Relaxed structures: R3m ZrCl2(0001) on Fddd Ag2SO4(001)

3 cells of ZrCl2(0001) on 1 of Ag2SO4(001), with [1-100] along [100]; the film is strained by −0.1% and −1.6% in the plane and +0.7% along its normal. The learned potential PET-MAD placed the film on the substrate, for up to three pairs of terminations. DFT then relaxed up to 6 Å on each side of the interface, with the rest of the substrate held and the rest of the film rigid, and the same atoms of each slab alone.

The interface (12 Ag, 24 Cl, 24 O, 6 S and 12 Zr atoms), relaxed in r2SCAN+rVV10:
78
Lattice="5.7743 0 0 -2.8872 5.0776 0 0 0 57.6" pbc="T T F"
O 2.289 1.649 7.217
O 0.593 3.422 7.219
S 1.444 2.54 8.047
Ag 4.267 0.809 8.147
Ag -1.372 4.308 8.141
O 0.576 1.674 8.922
O 2.321 3.407 8.909
O 3.74 0.867 10.509
O -0.854 4.212 10.508
Ag 0.043 1.814 11.292
Ag 2.838 3.274 11.285
S 2.887 0 11.362
O 2.043 0.868 12.222
O 0.844 4.21 12.222
O -0.6 1.671 13.659
O 3.487 3.407 13.659
Ag 1.444 0.698 14.518
S -1.444 2.539 14.518
Ag 1.444 4.38 14.518
O 3.487 1.671 15.376
O -0.6 3.407 15.376
O 0.844 0.868 16.814
O 2.043 4.21 16.814
S 0 0 17.672
Ag 2.887 1.841 17.672
Ag 0 3.237 17.672
O 4.93 0.868 18.53
O -2.043 4.21 18.53
O 2.249 1.619 19.999
O 0.67 3.462 19.997
Ag 4.35 0.713 20.843
Ag -1.427 4.374 20.835
S 1.461 2.543 20.864
O 0.556 1.742 21.729
O 2.368 3.347 21.724
O 3.912 0.742 23.192
O -0.947 4.347 23.178
S 0.042 5.07 24.035
Ag 0.053 1.773 24.124
Ag 2.932 3.272 24.107
O 2.212 0.981 24.885
O 0.764 4.06 24.853
Cl 4.326 0.828 27.403
Cl 1.426 2.512 27.425
Cl -1.468 4.193 27.398
Zr 0.473 0.815 29.132
Zr 3.361 2.51 29.134
Zr 0.471 4.205 29.126
Cl 4.316 0.816 30.857
Cl 1.427 2.512 30.856
Cl -1.456 4.203 30.857
Cl 2.375 0.822 33.902
Cl -0.512 2.514 33.902
Cl 2.375 4.207 33.902
Zr 4.309 0.821 35.628
Zr 1.421 2.513 35.628
Zr -1.466 4.206 35.628
Cl 2.375 0.823 37.355
Cl -0.512 2.515 37.355
Cl 2.375 4.208 37.355
Cl 0.451 0.822 40.42
Cl 3.338 2.514 40.42
Cl 0.451 4.207 40.42
Zr 2.384 0.821 42.146
Zr -0.503 2.513 42.146
Zr 2.384 4.206 42.146
Cl 0.45 0.823 43.873
Cl 3.337 2.515 43.873
Cl 0.45 4.208 43.873
Cl 4.291 0.822 46.89
Cl 1.404 2.515 46.89
Cl -1.483 4.207 46.89
Zr 0.447 0.822 48.615
Zr 3.334 2.514 48.615
Zr 0.447 4.207 48.615
Cl 4.289 0.822 50.344
Cl 1.402 2.515 50.344
Cl -1.485 4.207 50.344

The strained slab of R3m ZrCl2(0001) alone (24 Cl and 12 Zr atoms), relaxed in r2SCAN+rVV10:
36
Lattice="5.7743 0 0 -2.8872 5.0776 0 0 0 36" pbc="T T F"
Cl 4.322 0.832 6.543
Cl 1.435 2.525 6.543
Cl -1.453 4.217 6.542
Zr 0.48 0.831 8.274
Zr 3.367 2.525 8.274
Zr 0.479 4.217 8.274
Cl 4.323 0.831 10.002
Cl 1.435 2.523 10.002
Cl -1.452 4.215 10.003
Cl 2.389 0.829 13.016
Cl -0.499 2.521 13.016
Cl 2.389 4.213 13.016
Zr 4.322 0.828 14.742
Zr 1.435 2.52 14.742
Zr -1.453 4.213 14.742
Cl 2.388 0.83 16.468
Cl -0.499 2.522 16.468
Cl 2.388 4.215 16.468
Cl 0.464 0.829 19.534
Cl 3.351 2.521 19.534
Cl 0.464 4.213 19.534
Zr 2.397 0.828 21.26
Zr -0.49 2.52 21.26
Zr 2.397 4.213 21.26
Cl 0.463 0.83 22.986
Cl 3.35 2.522 22.986
Cl 0.463 4.215 22.986
Cl 4.304 0.829 26.004
Cl 1.417 2.522 26.004
Cl -1.47 4.214 26.004
Zr 0.46 0.829 27.728
Zr 3.348 2.521 27.728
Zr 0.46 4.214 27.728
Cl 4.302 0.829 29.458
Cl 1.415 2.522 29.458
Cl -1.472 4.214 29.458
